Relaxed structures: amorphous Ge34Te44Se22

A learned potential made each cell by melting and quenching, and DFT then relaxed it at 0 K.

A cell of the glass, with its volume free (34 Ge, 22 Se and 44 Te atoms), relaxed in r2SCAN+rVV10:
100
Lattice="14.7416 0 0 0 14.7416 0 0 0 14.7416" pbc="T T T"
Se 12.268 0.569 0.146
Te 8.897 1.569 0.112
Ge 11.864 8.618 0.273
Se 10.953 6.034 0.366
Te 6.632 9.906 0.35
Te 1.112 2.567 0.568
Te 0.385 6.606 0.83
Se 7.191 5.134 0.91
Te 13.057 11.52 1.413
Ge 14.405 0.342 1.453
Se 9.79 9.126 1.549
Ge 2.994 13.034 1.617
Te 6.69 1.235 1.78
Ge 12.899 5.611 1.806
Te 2.478 10.332 1.827
Ge 3.472 3.426 2.246
Se 12.978 3.28 2.276
Te 4.207 7.024 2.423
Ge 10.761 10.986 2.613
Te 9.048 12.974 2.584
Ge 7.271 3.579 2.713
Ge 1.726 6.408 3.122
Te 3.701 0.981 3.437
Se 11.861 6.825 3.582
Te 5.074 10.724 3.615
Se 1.545 12.847 3.785
Se 9.333 3.476 3.938
Ge 1.021 0.638 4.089
Te 1.747 4.108 4.232
Se 5.486 3.871 4.275
Ge 5.491 6.247 4.559
Se 7.773 6.975 4.568
Se 12.259 14.181 4.617
Te 0.682 8.19 4.749
Te 12.591 3.019 4.841
Te 11.688 10.207 4.957
Ge 3.557 12.279 5.104
Ge 8.582 12.736 5.139
Ge 12.479 5.548 5.461
Ge 8.734 5.03 5.647
Te 7.197 0.152 5.76
Te 7.085 10.724 5.81
Ge 11.005 12.553 5.868
Ge 4.751 14.131 6.402
Te 3.82 1.842 6.483
Te 0.001 6.348 6.614
Se 2.749 10.603 6.587
Te 4.329 7.017 6.738
Ge 13.022 0.162 6.778
Te 0.831 0.616 6.88
Se 10.623 5.827 6.94
Ge 9.3 8.798 6.884
Se 11.449 1.877 7.399
Ge 14.325 11.359 7.448
Te 7.388 4.016 7.635
Te 12.756 9.13 8.112
Te 12.123 12.906 8.26
Ge 6.259 6.25 8.37
Te 8.363 0.269 8.716
Se 10.451 10.134 8.717
Ge 3.267 11.356 8.782
Ge 7.404 12.449 8.916
Te 4.819 13.497 8.937
Se 14.549 3.398 9.015
Te 7.988 8.015 9.117
Te 3.928 2.349 9.294
Se 5.046 9.742 9.28
Ge 2.772 5.45 9.493
Te 1.444 7.89 9.773
Te 0.928 11.908 9.817
Te 11.989 2.006 9.975
Ge 1.562 2.477 10.375
Te 5.143 5.945 10.683
Ge 14.222 4.933 10.974
Te 9.746 0.661 11.241
Te 12.361 7.149 11.305
Ge 13.23 10.407 11.437
Ge 5.794 10.388 11.456
Ge 10.261 12.64 11.458
Te 7.142 12.629 11.619
Se 0.706 0.704 11.692
Se 1.85 4.483 11.749
Te 8.858 4.934 11.983
Ge 1.953 8.781 12.109
Se 12.908 12.838 12.097
Te 5.459 2.848 12.39
Te 10.848 9.28 12.51
Te 3.472 11.045 12.552
Te 12.988 3.311 12.785
Ge 11.308 5.288 12.834
Te 6.974 8.464 12.767
Te 4.613 0.276 13.125
Te 0.034 9.734 13.529
Ge 2.101 0.788 13.678
Te 3.36 7.226 13.721
Ge 7.606 3.573 13.852
Se 9.759 12.477 13.931
Ge 12.001 13.046 14.318
Se 1.123 13.505 14.639
Ge 4.086 9.553 14.7

A cell of the glass, with its volume free (34 Ge, 22 Se and 44 Te atoms), relaxed in r2SCAN+rVV10:
100
Lattice="14.792 0 0 0 14.792 0 0 0 14.792" pbc="T T T"
Ge 4.591 12.733 0.203
Ge 12.56 5.654 0.336
Te 13.093 11.849 0.507
Ge 4.817 1.785 0.577
Ge 3.344 5.21 0.691
Se 5.684 5.566 0.681
Ge 8.285 13.788 0.772
Se 8.917 11.29 0.907
Se 11.886 1.077 0.97
Te 10.116 5.198 1.036
Te 13.554 7.976 0.974
Ge 0.893 12.232 1.007
Te 7.315 2.132 1.248
Te 14.379 4.069 1.35
Se 4.937 10.725 1.453
Se 3.98 14.541 1.64
Se 0.758 14.581 1.6
Se 3.073 3.075 1.662
Ge 13.223 14.129 1.903
Se 2.56 6.942 2.073
Ge 0.248 6.376 2.411
Ge 7.14 10.631 2.386
Ge 10.12 2.018 2.517
Se 7.503 8.319 2.73
Te 1.122 10.606 3
Ge 6.941 0.078 3.117
Ge 13.18 10.828 3.175
Ge 10.281 5.278 3.656
Te 9.523 14.709 3.997
Te 7.748 4.943 4.086
Se 12.994 13.337 4.161
Te 11.728 3.23 4.418
Ge 0.783 13.793 4.53
Te 11.362 7.435 4.63
Se 4.038 8.991 4.642
Ge 8.939 8.521 4.668
Te 7.226 11.873 4.691
Te 14.232 6.456 4.864
Se 4.061 12.614 4.89
Te 9.83 10.97 4.988
Te 0.336 1.566 5.442
Se 4.809 5.121 5.431
Te 6.255 1.244 5.582
Te 2.157 5.354 5.579
Te 3.238 1.666 5.781
Ge 5.101 7.382 6
Ge 7.942 3.221 6.095
Ge 10.128 1.82 6.217
Ge 4.734 10.671 6.337
Ge 3.46 14.013 6.708
Te 7.544 7.8 6.788
Se 0.531 9.135 6.959
Te 13.114 0.491 7.357
Te 1.063 13.083 7.356
Ge 2.38 10.687 7.685
Ge 1.613 6.669 7.866
Te 6.726 4.233 8.228
Te 10.536 13.979 8.221
Te 7.781 10.814 8.33
Te 4.021 7.713 8.362
Te 7.418 13.646 8.443
Te 10.974 3.521 8.489
Te 11.549 10.45 8.499
Ge 13.825 9.264 8.813
Te 4.642 13.602 8.993
Te 14.769 3.844 9.369
Se 13.217 7.053 9.455
Te 2.7 3.642 9.575
Ge 14.077 1.313 9.687
Ge 8.869 4.581 9.692
Te 9.624 7.085 9.738
Ge 10.375 1.206 9.78
Se 2.417 10.819 10.16
Te 6.252 10.042 10.533
Ge 0.227 10.237 10.731
Te 1.271 0.041 10.848
Te 7.982 1.229 10.807
Ge 7.539 7.791 11.096
Ge 11.662 10.922 11.106
Se 5.801 5.988 11.437
Ge 3.428 7.174 11.448
Se 13.711 12.128 11.436
Te 12.249 1.113 11.557
Te 9.512 12.345 11.749
Ge 13.186 7.517 11.791
Te 8.77 3.574 12.108
Ge 2.694 3.293 12.186
Se 0.463 8.559 12.416
Se 11.467 9.026 12.547
Te 12.598 5.153 12.563
Te 4.956 2.215 12.796
Te 0.803 1.715 12.985
Se 2.299 5.452 13.294
Se 4.3 8.716 13.253
Ge 7.671 10.867 13.336
Te 6.481 13.505 13.379
Te 8.379 7.757 13.604
Ge 5.899 7.038 13.663
Te 2.415 12.068 13.689
Te 10.465 14.112 13.892

A cell of the glass, with its volume free (34 Ge, 22 Se and 44 Te atoms), relaxed in r2SCAN+rVV10:
100
Lattice="14.7652 0 0 0 14.7652 0 0 0 14.7652" pbc="T T T"
Te 13.7 5.421 0.06
Te 13.256 9.634 0.056
Ge 10.633 2.981 0.219
Ge 6.522 3.29 0.205
Ge 2.124 8.26 0.189
Ge 5.822 9.576 0.218
Ge 7.782 12.579 0.383
Ge 1.615 13.61 0.438
Te 3.042 5.73 0.889
Se 10.056 4.861 1.524
Se 6.564 6.994 1.541
Se 11.879 1.47 1.669
Te 14.706 8.08 1.859
Te 7.641 0.057 1.984
Ge 9.34 9.32 1.966
Te 3.686 9.59 1.993
Te 14.265 13.277 1.981
Te 3.729 13.663 2.045
Te 0.821 2.883 2.198
Se 7.649 10.989 2.26
Te 6.29 3.53 2.774
Ge 10.061 0.595 3.004
Ge 4.512 7.203 3.026
Te 11.576 9.81 3.228
Ge 7.92 7.788 3.298
Ge 0.476 0.649 3.446
Ge 8.772 4.019 3.35
Se 10.965 13.305 3.631
Ge 0.604 5.109 3.742
Se 12.932 5.467 4.12
Se 2.49 14.513 4.256
Te 6.951 13.342 4.402
Se 9.68 2.231 4.672
Te 6.179 9.079 4.808
Te 0.234 11.164 4.765
Te 9.122 6.069 4.888
Se 2.045 7.901 5.192
Ge 9.36 12.695 5.304
Te 13.753 0.702 5.537
Te 10.092 10.134 5.541
Te 5.445 0.662 5.976
Te 4.738 5.224 6.028
Se 0.924 4.253 6.126
Ge 1.929 9.974 6.341
Se 3.978 11.279 6.296
Ge 13.476 5.147 6.358
Ge 14.492 13.121 6.421
Ge 6.087 7.346 6.796
Ge 2.399 6.335 7.114
Se 11.83 3.636 7.168
Te 9.708 14.235 7.41
Ge 7.488 0.908 7.596
Te 13.289 7.45 7.55
Te 7.988 3.444 7.745
Se 1.676 13.645 7.74
Te 3.889 2.262 7.818
Te 12.498 12.276 7.88
Te 8.419 6.897 8.074
Se 7.356 10.974 8.161
Ge 5.002 10.56 8.343
Te 4.394 8.064 8.646
Se 1.034 9.781 8.553
Ge 5.569 4.259 8.652
Se 14.227 1.141 9.15
Ge 4.123 14.638 9.131
Ge 12.633 2.876 9.254
Ge 1.668 11.918 9.414
Ge 13.155 13.897 9.85
Ge 11.056 9.441 9.861
Ge 13.432 6.637 10.015
Te 6.692 0.139 10.082
Ge 8.452 9.922 10.105
Te 10.352 2.008 10.203
Se 14.186 4.39 10.281
Te 7.386 7.562 10.549
Te 4.056 11.708 10.492
Te 6.632 2.725 11.172
Te 2.716 0.677 11.266
Te 11.185 7.044 11.434
Te 0.162 12.712 11.389
Te 0.367 7.914 11.525
Te 11.199 14.468 11.48
Se 11.729 10.861 11.744
Se 3.174 4.727 11.754
Se 7.869 11.423 11.888
Ge 4.177 2.593 12.114
Te 4.565 8.419 12.658
Te 12.328 3.621 13.139
Ge 9.799 10.802 13.123
Ge 13.19 7.514 13.257
Se 6.667 5.107 13.421
Ge 4.374 5.976 13.416
Te 2.256 11.536 13.764
Te 0.484 0.879 13.971
Te 4.984 12.284 14.117
Te 8.517 1.641 14.165
Te 9.309 8.456 14.233
Te 4.398 1.91 14.612
Ge 12.91 14.47 14.609
Se 10.203 12.467 14.736

A cell of the glass, with its volume free (34 Ge, 22 Se and 44 Te atoms), relaxed in r2SCAN+rVV10:
100
Lattice="14.9657 0 0 0 14.9657 0 0 0 14.9657" pbc="T T T"
Te 3.127 8.689 0.12
Ge 13.91 10.751 0.099
Se 1.105 11.642 0.389
Te 7.139 10.203 0.635
Te 6.121 5.968 0.825
Te 12.521 4.842 0.937
Se 9.92 7.45 0.931
Te 10.976 0.855 1.126
Te 0.143 0.457 1.192
Ge 4.649 14.181 1.985
Te 7.473 2.744 2.179
Se 12.875 10.322 2.179
Se 4.085 1.492 2.281
Ge 0.838 13.121 2.277
Ge 11.524 2.987 2.498
Se 1.566 3.923 2.531
Te 6.988 13.508 2.905
Ge 9.322 8.192 3.145
Ge 0.315 2.039 3.287
Te 3.166 12.499 3.285
Te 9.392 4.12 3.492
Te 9.285 10.753 3.54
Ge 14.276 11.642 3.618
Te 3.625 6.978 3.847
Te 7.05 7.234 3.864
Ge 7.663 0.827 3.951
Se 14.392 6.478 4.067
Ge 1.579 5.501 4.355
Se 11.017 7.075 4.411
Ge 3.62 1.395 4.621
Te 13.078 2.499 4.55
Se 9.861 0.345 4.732
Se 1.356 0.936 5.113
Te 0.958 10.16 5.051
Te 12.654 12.882 5.226
Te 4.884 10.404 5.523
Ge 10.992 10.884 5.471
Se 4.893 3.224 5.555
Ge 14.356 8.209 5.693
Se 4.638 14.603 5.834
Ge 11.937 8.65 5.929
Ge 6.317 1.335 5.971
Ge 8.068 7.263 6.329
Ge 3.545 8.195 6.281
Se 1.825 4.502 6.458
Ge 9.926 1.494 6.873
Te 10.684 3.991 7.004
Ge 14.454 4.642 7.199
Te 8.049 4.831 7.36
Te 9.657 11.715 7.559
Te 5.72 7.134 7.725
Ge 4.15 11.47 7.759
Se 1.916 12.446 7.82
Te 0.202 7.353 8.042
Te 7.61 9.517 8.131
Te 7.68 1.161 8.162
Te 11.128 7.832 8.292
Te 11.777 0.395 8.351
Se 5.668 13.131 8.511
Te 3.632 1.955 8.674
Te 0.161 3.275 9.407
Se 4.099 9.802 9.456
Te 13.197 10.766 9.513
Ge 1.672 9.621 9.633
Ge 10.349 10.232 9.736
Ge 13.291 8.014 9.93
Ge 6.974 11.599 9.871
Ge 1.982 13.425 9.973
Ge 11.289 2.094 10.302
Te 4.601 4.091 10.264
Te 12.844 4.206 10.586
Te 9.08 13.091 10.62
Te 14.648 14.512 10.595
Ge 3.518 0.317 10.652
Te 8.914 2.875 11.086
Te 2.028 7.276 11.105
Se 5.768 14.928 11.269
Ge 14.097 12.154 11.576
Te 5.386 7.126 11.669
Te 1.718 11.48 11.946
Se 11.733 0.483 12.088
Te 6.017 11.102 12.289
Te 8.137 7.22 12.364
Se 2.331 1.347 12.454
Ge 3.869 3.139 12.614
Ge 8.103 12.504 12.96
Ge 1.539 8.856 13.05
Se 10.109 3.844 13.163
Ge 5.827 0.28 13.604
Te 13.981 8.58 13.615
Te 12.538 12.51 13.682
Ge 11.578 2.052 13.855
Se 5.739 2.614 14.048
Te 2.502 4.829 14.019
Ge 4.356 6.632 14.041
Se 8.013 14.572 14.177
Te 13.936 3.169 14.277
Te 9.572 11.017 14.532
Se 4.265 13.761 14.644
Ge 7.789 7.751 14.866

A cell of the glass, with its volume free (34 Ge, 22 Se and 44 Te atoms), relaxed in r2SCAN+rVV10:
100
Lattice="14.7867 0 0 0 14.7867 0 0 0 14.7867" pbc="T T T"
Se 0.963 2.806 0.054
Te 0.769 10.69 0.246
Ge 13.127 13.77 0.459
Se 5.473 14.553 0.497
Se 11.883 3.073 0.626
Se 11.537 10.502 0.861
Se 2.481 7.902 1.29
Se 10.972 14.258 1.379
Te 9.936 6.997 1.74
Te 4.149 10.948 1.667
Te 13.859 5.435 1.829
Ge 7.468 7.983 1.763
Se 8.096 10.289 1.757
Te 7.862 2.972 1.926
Ge 4.337 6.543 2.029
Ge 11.46 1.551 2.424
Ge 14.519 14.607 2.379
Te 2.301 0.063 2.501
Te 3.249 4.174 2.534
Ge 0.703 7.215 2.694
Ge 0.489 10.96 2.784
Ge 6.378 11.544 2.769
Te 7.758 13.77 2.771
Se 13.846 8.982 3.098
Se 13.892 12.659 3.709
Se 13.423 1.456 3.762
Te 5.976 7.46 3.86
Te 9.731 2.428 4.068
Te 2.732 10.69 4.1
Ge 14.647 4.315 4.357
Te 12.268 5.684 4.664
Se 5.064 14.529 4.756
Ge 2.988 0.935 4.926
Ge 3.955 3.306 4.91
Ge 8.534 12.661 5.047
Se 6.32 3.217 5.083
Te 10.735 11.136 5.137
Te 1.347 6.695 5.164
Te 6.44 10.988 5.449
Ge 13.691 7.995 5.543
Te 9.842 8.588 5.552
Ge 4.89 12.962 6.506
Te 0.589 11.217 6.643
Te 8.38 14.645 6.744
Se 3.551 4.534 6.941
Te 7.239 6.468 6.915
Ge 5.917 4.21 7.213
Te 1.975 0.465 7.308
Ge 12.074 5.15 7.297
Te 14.369 3.812 7.649
Ge 2.581 12.727 7.595
Te 3.789 8.722 7.887
Te 13.4 1.27 8.107
Te 9.981 3.817 8.167
Ge 10.142 8.412 8.195
Te 1.099 9.101 8.334
Te 6.667 13.369 8.443
Se 6.513 2.629 8.812
Te 12.509 7.294 8.845
Te 9.865 10.89 8.902
Te 8.116 7.281 9.425
Ge 11.573 2.333 9.559
Te 13.169 12.461 9.673
Se 1.273 5.8 10.008
Se 10.253 0.434 10.083
Ge 4.126 9.975 10.148
Se 5.179 5.944 10.152
Te 3.158 12.456 10.174
Ge 5.345 3.49 10.826
Te 6.563 10.436 10.951
Se 1.94 2.13 11.114
Ge 11.076 6.08 11.314
Ge 3.18 6.41 11.327
Te 13.128 9.859 11.254
Ge 11.735 13.855 11.342
Ge 10.541 10.464 11.367
Te 5.748 0.471 11.544
Te 12.607 3.765 11.561
Ge 0.649 4.122 11.637
Te 0.544 13.411 11.83
Te 2.885 8.862 12.138
Ge 7.529 3.361 12.335
Se 10.167 12.514 12.534
Te 8.992 8.857 12.727
Te 13.399 0.459 12.959
Se 9.089 1.62 13.095
Te 12.806 7.387 13.107
Te 5.201 11.6 13.059
Se 3.297 5.144 13.322
Ge 2.495 1.679 13.416
Te 9.119 5.345 13.377
Ge 6.981 13.683 13.456
Ge 4.954 1.534 13.772
Ge 0.875 5.11 13.965
Ge 13.131 11.499 14.041
Te 2.217 13.926 14.034
Se 6.096 3.53 14.398
Ge 10.876 8.531 14.572
Te 5.85 7.027 14.727
Ge 9.602 3.188 14.78

A cell of the glass, with its volume free (34 Ge, 22 Se and 44 Te atoms), relaxed in r2SCAN+rVV10:
100
Lattice="14.7581 0 0 0 14.7581 0 0 0 14.7581" pbc="T T T"
Te 3.543 7.438 0.03
Ge 12.754 4.634 0.156
Ge 9.297 4.673 0.169
Ge 6.933 0.966 0.356
Te 14.62 2.595 0.406
Ge 9.661 8.434 0.49
Te 11.332 0.494 0.666
Te 6.916 5.457 0.867
Ge 3.387 9.856 1.044
Te 14.525 6.456 1.077
Ge 10.233 12.237 1.054
Te 4.784 14.1 1.341
Te 0.9 10.663 1.517
Te 7.855 10.683 1.475
Te 8.955 0.084 2.106
Te 10.956 4.064 2.088
Te 6.266 3.113 2.176
Ge 12.45 9.203 2.426
Ge 5.962 12.193 2.603
Te 1.191 2.678 2.89
Ge 1.117 5.299 2.984
Te 13.928 13.95 2.98
Se 3.348 6.217 3.143
Te 10.159 7.609 3.181
Te 4.564 10.107 3.361
Te 11.259 11.461 3.659
Ge 9.102 9.959 3.768
Te 0.834 9.775 4.085
Te 2.201 14.005 4.061
Se 6.71 13.417 4.511
Te 8.242 2.536 4.653
Ge 12.982 0.219 5.096
Se 0.414 5.904 5.257
Te 12.859 2.825 5.402
Ge 2.853 6.235 5.448
Se 6.87 6.447 5.386
Ge 1.64 11.891 5.494
Ge 4.492 13.701 5.533
Te 10.628 14.006 5.778
Te 7.54 10.436 5.868
Ge 1.069 3.353 6.099
Ge 8.072 4.589 6.252
Se 3.599 4.264 6.53
Te 10.62 5.275 6.459
Se 3.741 11.705 6.71
Ge 7.873 8.053 6.831
Se 3.518 7.919 6.874
Se 5.179 0.65 7.045
Te 9.646 1.506 7.016
Te 11.948 9.282 6.95
Te 14.388 11.966 7.128
Ge 14.357 14.529 7.085
Se 1.826 0.722 7.367
Ge 10.147 7.539 7.596
Ge 7.153 14.265 7.945
Ge 12.741 2.673 8.074
Se 7.318 4.003 8.438
Ge 3.325 5.961 8.511
Te 0.212 4.065 8.709
Te 6.082 11.745 8.745
Se 0.55 8.735 8.794
Se 13.025 0.463 8.916
Se 6.94 7.951 9.044
Ge 5.813 5.779 9.071
Ge 13.037 9.224 9.333
Ge 1.663 1.974 9.427
Te 11.025 3.874 9.634
Se 3.887 2.773 9.717
Te 8.56 11.512 10.029
Te 9.829 7.54 10.195
Te 1.653 12.343 10.332
Se 12.505 11.351 10.363
Se 12.401 7.312 10.521
Te 4.018 8.713 10.499
Te 6.743 0.659 10.593
Ge 1.672 9.73 10.647
Te 4.476 13.704 10.983
Se 10.711 14.658 11.278
Se 0.795 0.96 11.377
Ge 8.566 13.733 11.494
Te 5.883 5.392 11.716
Ge 3.71 3.991 11.775
Ge 14.364 11.666 11.844
Te 12.466 3.313 11.939
Se 1.627 5.039 12.146
Ge 6.756 11.162 12.249
Ge 2.81 0.335 12.554
Se 0.403 9.548 12.66
Te 7.368 8.574 12.935
Ge 10.791 1.539 13.038
Ge 4.775 8.823 13.014
Te 8.551 2.839 13.179
Se 8.068 12.85 13.624
Te 10.639 6.512 13.671
Te 13.862 13.448 13.662
Te 3.947 2.363 13.845
Se 4.284 11.031 13.873
Te 1.758 13.631 14.5
Ge 1.864 4.443 14.57
Te 11.785 10.006 14.627
